Relaxed structures from a DFT study of Ti at the coincidence interface of Cu(111) with N-terminated wurtzite AlN(000-1)

They can include metastable forms and reference structures, such as a clean host or a free molecule. Learned potentials proposed many of the starting structures, and made any amorphous part.

A periodic cell (Al36Cu87N36Ti), relaxed in r2SCAN with the first 31 atoms held:
160
Lattice="8.849 2.1896 0 -6.3207 6.5687 0 0 0 24.7168" pbc="T T T"
N 1.268 1.197 20.802
N 4.221 1.946 20.802
N 7.165 2.668 20.793
N -0.849 3.388 20.788
N 2.096 4.128 20.802
N 5.052 4.867 20.788
N -2.939 5.585 20.788
N -0.002 6.317 20.793
N 2.95 7.044 20.793
Al 0.83 2.898 21.421
Al 3.788 3.657 21.421
Al -4.21 4.382 21.43
Al 6.73 4.368 21.43
Al -1.256 5.09 21.43
Al 1.677 5.837 21.444
Al -3.354 7.285 21.421
Al -0.411 8.023 21.444
Al 2.526 8.738 21.444
Cu -1.247 3.169 23.728
Cu 5.062 5.321 23.728
Cu -2.551 5.35 23.728
Cu -0.003 0.985 23.821
Cu 6.315 3.136 23.768
Cu 0.018 5.347 23.768
Cu 2.548 5.335 23.821
Cu -5.069 5.356 23.768
Cu -1.281 7.52 23.821
Cu 1.264 7.533 23.75
Cu 2.514 0.971 23.884
Cu 3.793 3.137 23.884
Cu 1.278 3.162 23.884
Cu -3.801 4.606 1.117
Cu -1.266 4.62 1.118
Cu 6.328 4.608 1.117
Cu -0.01 2.427 1.17
Cu 2.528 2.421 1.213
Cu 5.07 2.412 1.182
Cu 7.583 2.414 1.162
Cu 1.265 4.628 1.182
Cu 3.801 4.616 1.17
Cu -5.073 6.793 1.181
Cu -2.53 6.79 1.17
Cu 0.007 6.803 1.162
Cu 2.522 6.806 1.162
Cu -1.275 1.689 3.211
Cu 1.253 1.687 3.228
Cu 3.796 1.684 3.229
Cu 6.321 1.685 3.229
Cu -2.532 3.88 3.182
Cu -0.01 3.883 3.21
Cu 2.526 3.888 3.229
Cu 5.059 3.883 3.211
Cu -3.794 6.062 3.211
Cu -1.263 6.062 3.212
Cu 1.262 6.072 3.228
Cu 3.793 6.075 3.212
Cu 2.521 8.257 3.228
Cu -0.011 0.961 5.283
Cu 2.517 0.956 5.272
Cu 3.793 3.145 5.271
Cu 6.316 3.148 5.281
Cu -1.271 3.154 5.27
Cu 1.259 3.155 5.272
Cu -5.063 5.338 5.281
Cu -2.537 5.333 5.27
Cu -0.004 5.339 5.281
Cu 2.529 5.343 5.284
Cu 5.058 5.337 5.27
Cu -1.268 7.522 5.283
Cu 1.26 7.528 5.288
Cu 0.01 2.429 7.32
Cu 2.521 2.416 7.32
Cu 5.062 2.416 7.34
Cu 7.589 2.408 7.344
Cu -3.808 4.59 7.334
Cu -1.279 4.62 7.334
Cu 1.25 4.617 7.341
Cu 3.789 4.584 7.321
Cu 6.331 4.606 7.334
Cu -5.071 6.784 7.339
Cu -2.555 6.803 7.321
Cu -0.006 6.808 7.346
Cu 2.509 6.789 7.345
Cu -1.21 1.671 9.362
Cu 1.288 1.651 9.388
Cu 3.8 1.724 9.389
Cu -2.534 3.873 9.432
Cu -0.051 3.899 9.404
Cu 2.481 3.862 9.39
Cu 5.1 3.897 9.404
Cu -3.803 6.009 9.402
Cu 3.748 6.013 9.362
Cu -1.294 6.119 9.362
Cu 6.365 1.729 9.463
Cu 1.19 6.081 9.467
Cu 2.537 8.183 9.465
Cu 2.626 0.84 11.38
Cu 0.014 0.916 11.361
Cu 1.112 3.115 11.38
Cu 3.836 3.287 11.38
Cu -3.989 4.446 11.383
Cu 6.561 4.526 11.384
Cu -1.309 4.854 11.385
Cu 2.482 5.34 11.363
Cu -1.24 7.554 11.363
Ti 1.262 7.527 11.916
N 1.703 5.928 13.172
N -0.344 7.948 13.171
N 2.429 8.71 13.172
N 0.838 2.92 13.305
N 3.805 3.632 13.303
N -4.203 4.377 13.312
N 6.725 4.371 13.312
N -1.262 5.079 13.312
N -3.383 7.275 13.304
Al 1.253 1.21 13.834
Al 4.211 1.921 13.834
Al 2.117 4.127 13.834
Al 7.11 2.723 13.917
Al -0.853 3.383 13.857
Al 5.052 4.865 13.856
Al -2.938 5.579 13.857
Al -0.027 6.237 13.918
Al 3.027 7.058 13.918
N 1.247 1.194 15.744
N 4.23 1.925 15.744
N 2.105 4.143 15.744
N 7.153 2.654 15.78
N -0.845 3.387 15.777
N 5.051 4.858 15.777
N -2.944 5.585 15.777
N 0.013 6.31 15.78
N 2.945 7.057 15.78
Al 0.842 2.91 16.359
Al 3.793 3.636 16.359
Al -4.203 4.37 16.383
Al 6.732 4.376 16.383
Al -1.268 5.085 16.384
Al 1.695 5.826 16.401
Al -3.374 7.286 16.359
Al -0.428 8.009 16.401
Al 2.524 8.756 16.401
N 0.847 2.906 18.268
N 3.788 3.636 18.268
N 6.738 4.365 18.278
N -1.26 5.097 18.278
N 1.689 5.829 18.285
N 4.634 6.563 18.278
N -3.372 7.293 18.268
N -0.423 8.014 18.285
N 2.525 8.75 18.285
Al 1.267 1.207 18.897
Al 4.211 1.938 18.897
Al 7.159 2.667 18.9
Al -0.843 3.39 18.885
Al 2.106 4.122 18.897
Al 5.051 4.857 18.885
Al -2.946 5.588 18.885
Al 0 6.311 18.9
Al 2.952 7.047 18.9

A periodic cell (Al36Cu87N36Ti), relaxed in r2SCAN with the first 31 atoms held:
160
Lattice="8.849 2.1896 0 -6.3207 6.5687 0 0 0 24.7168" pbc="T T T"
N 1.268 1.197 20.802
N 4.221 1.946 20.802
N 7.165 2.668 20.793
N -0.849 3.388 20.788
N 2.096 4.128 20.802
N 5.052 4.867 20.788
N -2.939 5.585 20.788
N -0.002 6.317 20.793
N 2.95 7.044 20.793
Al 0.83 2.898 21.421
Al 3.788 3.657 21.421
Al -4.21 4.382 21.43
Al 6.73 4.368 21.43
Al -1.256 5.09 21.43
Al 1.677 5.837 21.444
Al -3.354 7.285 21.421
Al -0.411 8.023 21.444
Al 2.526 8.738 21.444
Cu -1.247 3.169 23.728
Cu 5.062 5.321 23.728
Cu -2.551 5.35 23.728
Cu -0.003 0.985 23.821
Cu 6.315 3.136 23.768
Cu 0.018 5.347 23.768
Cu 2.548 5.335 23.821
Cu -5.069 5.356 23.768
Cu -1.281 7.52 23.821
Cu 1.264 7.533 23.75
Cu 2.514 0.971 23.884
Cu 3.793 3.137 23.884
Cu 1.278 3.162 23.884
Cu -3.823 4.593 1.118
Cu -1.288 4.606 1.116
Cu 6.305 4.594 1.119
Cu -0.03 2.412 1.169
Cu 2.507 2.406 1.212
Cu 5.047 2.397 1.188
Cu 7.559 2.397 1.158
Cu 1.244 4.613 1.184
Cu 3.779 4.601 1.171
Cu -5.095 6.779 1.182
Cu -2.552 6.776 1.173
Cu -0.016 6.787 1.165
Cu 2.499 6.791 1.162
Cu -1.318 1.656 3.204
Cu 1.214 1.659 3.232
Cu 3.751 1.655 3.239
Cu 6.277 1.656 3.233
Cu -2.575 3.855 3.182
Cu -0.053 3.854 3.206
Cu 2.486 3.858 3.231
Cu 5.015 3.856 3.217
Cu -3.838 6.037 3.216
Cu -1.307 6.036 3.214
Cu 1.22 6.044 3.228
Cu 3.751 6.048 3.211
Cu 2.477 8.227 3.227
Cu -0.074 0.912 5.276
Cu 2.455 0.914 5.297
Cu -1.335 3.106 5.252
Cu 1.2 3.115 5.27
Cu 3.731 3.103 5.283
Cu 6.25 3.103 5.284
Cu -2.601 5.3 5.276
Cu -0.066 5.298 5.276
Cu 2.47 5.301 5.279
Cu 4.995 5.303 5.272
Cu -1.335 7.481 5.294
Cu 1.193 7.482 5.293
Cu 3.723 7.487 5.285
Cu 7.494 2.345 7.343
Cu -0.077 2.36 7.292
Cu 2.443 2.368 7.344
Cu -3.888 4.55 7.347
Cu 3.711 4.539 7.321
Cu -1.361 4.558 7.307
Cu 1.182 4.565 7.33
Cu 6.25 4.55 7.322
Cu 2.43 6.73 7.343
Cu 4.968 2.356 7.362
Cu -5.155 6.723 7.357
Cu -0.105 6.746 7.354
Cu -2.631 6.75 7.364
Cu -0.107 3.806 9.316
Cu -1.319 1.594 9.36
Cu 1.15 1.608 9.37
Cu -2.638 3.791 9.394
Cu 2.406 3.831 9.423
Cu 4.994 3.838 9.386
Cu -1.389 6.005 9.418
Cu 1.081 6.019 9.432
Cu 3.656 5.965 9.381
Cu 2.412 8.12 9.439
Cu 6.178 1.646 9.483
Cu 3.719 1.653 9.48
Cu -3.891 5.974 9.458
Cu 2.355 0.976 11.344
Cu -1.294 4.439 11.308
Cu -0.113 0.764 11.398
Cu 0.997 3.107 11.374
Cu 3.77 3.366 11.401
Cu -3.998 4.361 11.382
Cu 6.418 4.367 11.38
Cu 2.285 5.452 11.403
Cu 0.967 7.553 11.495
Ti -1.599 6.903 11.9
N -1.256 5.205 13.172
N -3.244 7.286 13.203
N -0.417 7.937 13.176
N 0.006 0.033 13.251
N -2.114 2.201 13.296
N 0.874 2.952 13.317
N 3.826 3.641 13.33
N -4.187 4.393 13.31
N 1.748 5.851 13.272
Al 1.294 1.235 13.827
Al 7.168 2.689 13.823
Al -0.83 3.41 13.816
Al 2.987 7.089 13.826
Al 4.248 2.005 13.941
Al 2.15 4.147 13.873
Al 5.058 4.882 13.865
Al -2.96 5.562 13.914
Al 0.108 6.272 13.922
N 1.302 1.214 15.738
N 7.165 2.666 15.736
N -0.832 3.421 15.735
N 4.244 1.936 15.797
N 2.131 4.142 15.784
N 5.066 4.872 15.782
N -2.92 5.604 15.783
N 0.024 6.317 15.781
N 2.967 7.069 15.755
Al 0.015 0.007 16.354
Al -2.095 2.191 16.353
Al 0.859 2.923 16.353
Al 3.811 3.658 16.394
Al -4.206 4.382 16.377
Al -1.242 5.1 16.398
Al 1.726 5.843 16.389
Al -3.357 7.299 16.403
Al -0.391 8.023 16.403
N 0.008 0.002 18.261
N -2.097 2.183 18.26
N 0.85 2.912 18.264
N 3.802 3.644 18.288
N -4.204 4.382 18.274
N -1.25 5.103 18.282
N 1.699 5.838 18.282
N -3.36 7.297 18.289
N -0.408 8.021 18.286
Al 1.269 1.212 18.896
Al 4.227 1.944 18.905
Al 7.175 2.676 18.892
Al -0.835 3.393 18.887
Al 2.111 4.131 18.895
Al 5.067 4.867 18.885
Al -2.937 5.589 18.894
Al 0.014 6.318 18.901
Al 2.96 7.059 18.892

A periodic cell (Al36Cu88N36Ti), relaxed in r2SCAN with the first 31 atoms held:
161
Lattice="8.849 2.1896 0 -6.3207 6.5687 0 0 0 24.7168" pbc="T T T"
N 1.268 1.197 20.802
N 4.221 1.946 20.802
N 7.165 2.668 20.793
N -0.849 3.388 20.788
N 2.096 4.128 20.802
N 5.052 4.867 20.788
N -2.939 5.585 20.788
N -0.002 6.317 20.793
N 2.95 7.044 20.793
Al 0.83 2.898 21.421
Al 3.788 3.657 21.421
Al -4.21 4.382 21.43
Al 6.73 4.368 21.43
Al -1.256 5.09 21.43
Al 1.677 5.837 21.444
Al -3.354 7.285 21.421
Al -0.411 8.023 21.444
Al 2.526 8.738 21.444
Cu -1.247 3.169 23.728
Cu 5.062 5.321 23.728
Cu -2.551 5.35 23.728
Cu -0.003 0.985 23.821
Cu 6.315 3.136 23.768
Cu 0.018 5.347 23.768
Cu 2.548 5.335 23.821
Cu -5.069 5.356 23.768
Cu -1.281 7.52 23.821
Cu 1.264 7.533 23.75
Cu 2.514 0.971 23.884
Cu 3.793 3.137 23.884
Cu 1.278 3.162 23.884
Cu -3.87 4.579 1.115
Cu -1.337 4.593 1.113
Cu 6.256 4.581 1.118
Cu -0.08 2.401 1.16
Cu 2.458 2.395 1.208
Cu 5 2.385 1.188
Cu 7.512 2.387 1.157
Cu 1.195 4.601 1.182
Cu 3.73 4.588 1.174
Cu -5.143 6.767 1.172
Cu -2.599 6.764 1.166
Cu -0.063 6.776 1.158
Cu 2.452 6.778 1.16
Cu -1.409 1.637 3.203
Cu 1.117 1.636 3.219
Cu 3.658 1.634 3.226
Cu 6.189 1.634 3.227
Cu -2.667 3.829 3.181
Cu -0.148 3.83 3.199
Cu 2.391 3.835 3.229
Cu 4.925 3.832 3.217
Cu -3.929 6.013 3.203
Cu -1.398 6.014 3.2
Cu 1.127 6.024 3.222
Cu 3.66 6.023 3.212
Cu 2.39 8.206 3.221
Cu -0.211 0.882 5.277
Cu 2.315 0.881 5.268
Cu -1.471 3.069 5.265
Cu 1.054 3.074 5.261
Cu 3.593 3.07 5.273
Cu 6.121 3.07 5.282
Cu -2.73 5.263 5.257
Cu -0.204 5.264 5.256
Cu 2.33 5.266 5.27
Cu 4.864 5.259 5.275
Cu 3.593 7.45 5.277
Cu -1.469 7.452 5.268
Cu 1.066 7.455 5.285
Cu -0.265 2.307 7.332
Cu 2.248 2.326 7.315
Cu 4.79 2.328 7.339
Cu -4.053 4.5 7.321
Cu -1.529 4.509 7.304
Cu 0.984 4.51 7.304
Cu 3.531 4.5 7.317
Cu -5.337 6.688 7.331
Cu -2.811 6.712 7.313
Cu -0.278 6.708 7.31
Cu 2.256 6.681 7.334
Cu 7.319 2.312 7.359
Cu 6.074 4.49 7.353
Cu -1.629 5.95 9.339
Cu 0.954 1.524 9.405
Cu 3.45 1.615 9.377
Cu 5.96 1.593 9.416
Cu -0.345 3.728 9.375
Cu -2.841 3.758 9.371
Cu 2.164 3.802 9.361
Cu 4.757 3.8 9.44
Cu -4.122 5.914 9.384
Cu 0.868 5.939 9.377
Cu 3.48 5.927 9.378
Cu 2.208 8.056 9.411
Cu 7.283 3.684 9.489
Cu 3.329 3.152 11.336
Cu -0.202 0.595 11.433
Cu 2.278 0.71 11.392
Cu -1.712 2.997 11.365
Cu 0.861 2.975 11.394
Cu -4.11 4.389 11.354
Cu -0.568 5.156 11.385
Cu 2.112 5.4 11.367
Cu -1.693 7.344 11.358
Cu 0.775 7.436 11.402
Ti 5.754 3.131 11.869
N 6 1.548 13.222
N -2.082 2.167 13.223
N 3.978 3.609 13.206
N 0.081 0.048 13.317
N -4.128 4.401 13.285
N -1.155 5.13 13.283
N 1.799 5.861 13.267
N -3.281 7.301 13.265
N 0.938 2.929 13.354
Al 2.221 4.145 13.83
Al -2.858 5.599 13.822
Al 3.046 7.096 13.822
Al 1.361 1.23 13.891
Al 4.263 1.915 13.926
Al -0.752 3.425 13.86
Al 5.103 4.934 13.903
Al 0.11 6.332 13.852
Al 7.316 2.696 13.979
N 2.191 4.144 15.748
N 1.336 1.221 15.794
N 4.281 1.948 15.791
N 7.219 2.693 15.821
N -0.793 3.404 15.762
N 5.113 4.869 15.778
N -2.881 5.604 15.754
N 0.07 6.349 15.752
N 3.012 7.075 15.755
Al -2.055 2.211 16.41
Al 0.908 2.931 16.364
Al 3.849 3.655 16.401
Al -4.157 4.401 16.369
Al -1.202 5.119 16.36
Al 1.759 5.85 16.361
Al -6.247 6.573 16.4
Al -3.311 7.29 16.396
Al -0.361 8.027 16.412
N -2.079 2.192 18.29
N 0.877 2.921 18.271
N 3.824 3.648 18.289
N -4.18 4.384 18.27
N -1.225 5.109 18.264
N 1.721 5.838 18.266
N -6.288 6.569 18.289
N -3.333 7.297 18.289
N -0.388 8.026 18.292
Al 1.296 1.217 18.897
Al 4.246 1.945 18.907
Al 7.195 2.676 18.901
Al -0.811 3.407 18.889
Al 2.132 4.138 18.897
Al 5.082 4.874 18.895
Al -2.911 5.591 18.889
Al 0.035 6.319 18.895
Al 2.981 7.053 18.893

A periodic cell (Al36Cu88N36Ti), relaxed in r2SCAN with the first 31 atoms held:
161
Lattice="8.849 2.1896 0 -6.3207 6.5687 0 0 0 24.7168" pbc="T T T"
N 1.268 1.197 20.802
N 4.221 1.946 20.802
N 7.165 2.668 20.793
N -0.849 3.388 20.788
N 2.096 4.128 20.802
N 5.052 4.867 20.788
N -2.939 5.585 20.788
N -0.002 6.317 20.793
N 2.95 7.044 20.793
Al 0.83 2.898 21.421
Al 3.788 3.657 21.421
Al -4.21 4.382 21.43
Al 6.73 4.368 21.43
Al -1.256 5.09 21.43
Al 1.677 5.837 21.444
Al -3.354 7.285 21.421
Al -0.411 8.023 21.444
Al 2.526 8.738 21.444
Cu -1.247 3.169 23.728
Cu 5.062 5.321 23.728
Cu -2.551 5.35 23.728
Cu -0.003 0.985 23.821
Cu 6.315 3.136 23.768
Cu 0.018 5.347 23.768
Cu 2.548 5.335 23.821
Cu -5.069 5.356 23.768
Cu -1.281 7.52 23.821
Cu 1.264 7.533 23.75
Cu 2.514 0.971 23.884
Cu 3.793 3.137 23.884
Cu 1.278 3.162 23.884
Cu -3.799 4.606 1.117
Cu -1.267 4.617 1.117
Cu 6.326 4.608 1.117
Cu -0.009 2.425 1.165
Cu 2.527 2.42 1.206
Cu 5.069 2.414 1.179
Cu 7.582 2.414 1.154
Cu 1.263 4.625 1.179
Cu 3.799 4.616 1.165
Cu -5.071 6.792 1.178
Cu -2.529 6.791 1.165
Cu 0.006 6.801 1.154
Cu 2.522 6.805 1.154
Cu -1.275 1.688 3.201
Cu 1.258 1.685 3.222
Cu 3.794 1.688 3.223
Cu 6.32 1.686 3.212
Cu -2.532 3.878 3.186
Cu -0.011 3.872 3.208
Cu 2.523 3.882 3.222
Cu 5.051 3.888 3.208
Cu -3.786 6.064 3.208
Cu -1.263 6.061 3.201
Cu 1.262 6.071 3.213
Cu 3.793 6.075 3.201
Cu 2.522 8.257 3.212
Cu -0.007 0.963 5.259
Cu 2.526 0.961 5.278
Cu -1.274 3.143 5.275
Cu 1.262 3.14 5.276
Cu 3.781 3.145 5.276
Cu 6.306 3.151 5.255
Cu -5.051 5.341 5.256
Cu -2.53 5.331 5.274
Cu -0.005 5.324 5.254
Cu 2.531 5.333 5.258
Cu 5.053 5.339 5.275
Cu -1.275 7.52 5.258
Cu 1.259 7.525 5.257
Cu 0.011 2.422 7.338
Cu 5.041 2.408 7.309
Cu 7.584 2.433 7.276
Cu -3.804 4.591 7.339
Cu -1.277 4.612 7.339
Cu 1.266 4.596 7.309
Cu 3.786 4.582 7.338
Cu 6.327 4.602 7.34
Cu -5.063 6.802 7.31
Cu -2.553 6.801 7.337
Cu -0.027 6.786 7.275
Cu 2.537 6.776 7.276
Cu 2.521 2.413 7.376
Cu 6.359 1.685 9.281
Cu 1.229 6.094 9.281
Cu 2.505 8.205 9.282
Cu -1.191 1.665 9.408
Cu 5.121 3.832 9.394
Cu -2.534 3.869 9.441
Cu -0.009 3.947 9.392
Cu -3.865 6.017 9.394
Cu 3.737 5.997 9.406
Cu -1.299 6.133 9.403
Cu 1.296 1.641 9.466
Cu 3.802 1.73 9.464
Cu 2.471 3.857 9.466
Cu 1.254 7.516 11.325
Cu 5.35 2.028 11.392
Cu 0.082 2.646 11.371
Cu 3.945 4.419 11.37
Cu -3.938 4.513 11.406
Cu 6.47 4.533 11.407
Cu -1.278 4.775 11.406
Cu 1.453 5.055 11.392
Cu -5.559 6.736 11.393
Cu -2.772 6.754 11.369
Ti 2.526 2.416 11.9
N 2.955 0.804 13.243
N 5.911 1.476 13.24
N 0.913 2.858 13.244
N 3.712 3.599 13.244
N 1.652 5.824 13.239
N 2.545 8.721 13.244
N 6.741 4.366 13.327
N -1.266 5.098 13.326
N 4.632 6.556 13.327
Al 7.188 2.665 13.825
Al -0.016 6.335 13.824
Al 2.936 7.02 13.825
Al 1.227 1.137 13.944
Al 4.289 1.937 13.943
Al -0.84 3.392 13.861
Al 2.065 4.189 13.942
Al 5.051 4.851 13.861
Al -2.952 5.588 13.861
N 1.269 1.199 15.802
N 4.215 1.943 15.801
N 7.174 2.66 15.754
N -0.827 3.39 15.765
N 2.097 4.123 15.801
N 5.043 4.842 15.765
N -2.955 5.601 15.765
N -0.003 6.327 15.753
N 2.938 7.036 15.754
Al 0.835 2.903 16.412
Al 3.79 3.647 16.412
Al 6.743 4.361 16.358
Al -1.261 5.103 16.358
Al 1.672 5.843 16.388
Al 4.627 6.559 16.358
Al -3.364 7.285 16.412
Al -0.403 8.02 16.388
Al 2.52 8.729 16.388
N 0.842 2.905 18.296
N 3.788 3.642 18.296
N 6.738 4.367 18.264
N -1.262 5.097 18.264
N 1.683 5.83 18.282
N 4.635 6.562 18.264
N -3.367 7.291 18.296
N -0.42 8.019 18.282
N 2.528 8.746 18.282
Al 1.263 1.199 18.906
Al 4.22 1.939 18.906
Al 7.163 2.669 18.895
Al -0.851 3.394 18.887
Al 2.101 4.13 18.906
Al 5.058 4.863 18.887
Al -2.945 5.58 18.887
Al -0.003 6.314 18.895
Al 2.951 7.044 18.895

A periodic cell (Al36Cu88N36Ti, net moment 0.6 μB), relaxed in r2SCAN with the first 31 atoms held:
161
Lattice="8.849 2.1896 0 -6.3207 6.5687 0 0 0 24.7168" pbc="T T T"
N 1.268 1.197 20.802
N 4.221 1.946 20.802
N 7.165 2.668 20.793
N -0.849 3.388 20.788
N 2.096 4.128 20.802
N 5.052 4.867 20.788
N -2.939 5.585 20.788
N -0.002 6.317 20.793
N 2.95 7.044 20.793
Al 0.83 2.898 21.421
Al 3.788 3.657 21.421
Al -4.21 4.382 21.43
Al 6.73 4.368 21.43
Al -1.256 5.09 21.43
Al 1.677 5.837 21.444
Al -3.354 7.285 21.421
Al -0.411 8.023 21.444
Al 2.526 8.738 21.444
Cu -1.247 3.169 23.728
Cu 5.062 5.321 23.728
Cu -2.551 5.35 23.728
Cu -0.003 0.985 23.821
Cu 6.315 3.136 23.768
Cu 0.018 5.347 23.768
Cu 2.548 5.335 23.821
Cu -5.069 5.356 23.768
Cu -1.281 7.52 23.821
Cu 1.264 7.533 23.75
Cu 2.514 0.971 23.884
Cu 3.793 3.137 23.884
Cu 1.278 3.162 23.884
Cu -3.82 4.627 1.116
Cu -1.288 4.64 1.116
Cu 6.306 4.628 1.117
Cu -0.032 2.447 1.164
Cu 2.505 2.442 1.208
Cu 5.048 2.433 1.183
Cu 7.561 2.436 1.158
Cu 1.243 4.647 1.179
Cu 3.78 4.635 1.168
Cu -5.093 6.814 1.178
Cu -2.55 6.812 1.166
Cu -0.014 6.824 1.153
Cu 2.502 6.826 1.157
Cu -1.316 1.728 3.207
Cu 1.211 1.727 3.224
Cu 3.752 1.726 3.224
Cu 6.282 1.726 3.22
Cu -2.571 3.917 3.183
Cu -0.053 3.917 3.203
Cu 2.484 3.925 3.225
Cu 5.018 3.922 3.213
Cu -3.832 6.102 3.204
Cu -1.303 6.106 3.2
Cu 1.22 6.114 3.214
Cu 3.755 6.113 3.206
Cu 2.484 8.297 3.219
Cu -0.069 1.017 5.277
Cu 2.456 1.016 5.267
Cu -1.332 3.199 5.273
Cu 1.194 3.206 5.27
Cu 3.728 3.207 5.272
Cu 6.257 3.204 5.279
Cu -5.113 5.395 5.271
Cu -2.591 5.392 5.258
Cu -0.067 5.395 5.253
Cu 2.468 5.403 5.262
Cu 5.002 5.393 5.273
Cu -1.333 7.59 5.266
Cu 1.204 7.592 5.27
Cu 1.182 0.297 7.331
Cu -0.078 2.48 7.346
Cu 2.441 2.491 7.328
Cu 4.968 2.511 7.337
Cu 7.506 2.505 7.348
Cu -3.875 4.667 7.333
Cu -1.348 4.677 7.303
Cu 1.174 4.689 7.299
Cu 3.701 4.682 7.319
Cu -2.628 6.88 7.306
Cu -0.091 6.89 7.289
Cu 2.439 6.875 7.315
Cu 6.25 4.667 7.358
Cu -1.378 6.154 9.305
Cu 1.1 6.167 9.344
Cu 1.185 1.741 9.421
Cu 3.715 1.802 9.4
Cu 6.213 1.817 9.38
Cu -2.583 3.966 9.392
Cu -0.11 3.969 9.363
Cu 2.365 3.974 9.369
Cu 4.958 4.032 9.433
Cu -3.868 6.123 9.395
Cu 3.638 6.151 9.383
Cu 2.433 8.335 9.388
Cu -1.352 1.791 9.53
Cu -1.276 4.834 11.338
Cu 2.566 0.977 11.401
Cu 0.964 3.176 11.39
Cu 3.54 3.36 11.368
Cu -5.156 5.463 11.412
Cu 2.183 5.467 11.383
Cu 4.96 5.679 11.37
Cu -1.304 7.431 11.353
Cu 1.131 7.63 11.363
Cu -0.085 0.941 11.468
Ti 6.04 3.291 11.745
N 5.949 1.485 13.165
N 4.657 6.518 13.217
N 0.862 2.876 13.32
N 3.868 3.592 13.309
N 6.739 4.26 13.292
N -1.25 5.057 13.255
N 1.73 5.806 13.279
N -6.269 6.532 13.303
N -3.34 7.269 13.305
Al -0.829 3.357 13.827
Al -2.931 5.554 13.805
Al 0.027 6.272 13.789
Al 1.312 1.19 13.899
Al 4.236 1.893 13.89
Al 2.14 4.092 13.852
Al 5.056 4.855 13.925
Al 2.988 7.001 13.881
Al 7.255 2.585 13.989
N -0.835 3.364 15.749
N -2.937 5.561 15.742
N 0.018 6.305 15.719
N 1.285 1.185 15.797
N 4.248 1.911 15.782
N 7.186 2.631 15.829
N 2.133 4.104 15.766
N 5.075 4.839 15.797
N 2.975 7.027 15.777
Al -1.248 5.079 16.34
Al 0.856 2.895 16.371
Al 3.807 3.614 16.392
Al -4.19 4.36 16.391
Al 6.762 4.355 16.399
Al 1.699 5.808 16.361
Al -6.282 6.533 16.414
Al -3.347 7.259 16.377
Al -0.407 7.977 16.407
N 0.851 2.899 18.278
N 3.801 3.628 18.288
N 6.75 4.356 18.286
N -1.25 5.087 18.254
N 1.694 5.819 18.267
N 4.647 6.553 18.283
N -3.356 7.277 18.281
N -0.411 8.001 18.292
N 2.541 8.736 18.297
Al 1.278 1.197 18.896
Al 4.225 1.926 18.901
Al 7.173 2.654 18.899
Al -0.835 3.387 18.885
Al 2.111 4.119 18.893
Al 5.064 4.85 18.891
Al -2.931 5.575 18.886
Al 0.01 6.298 18.893
Al 2.958 7.032 18.896
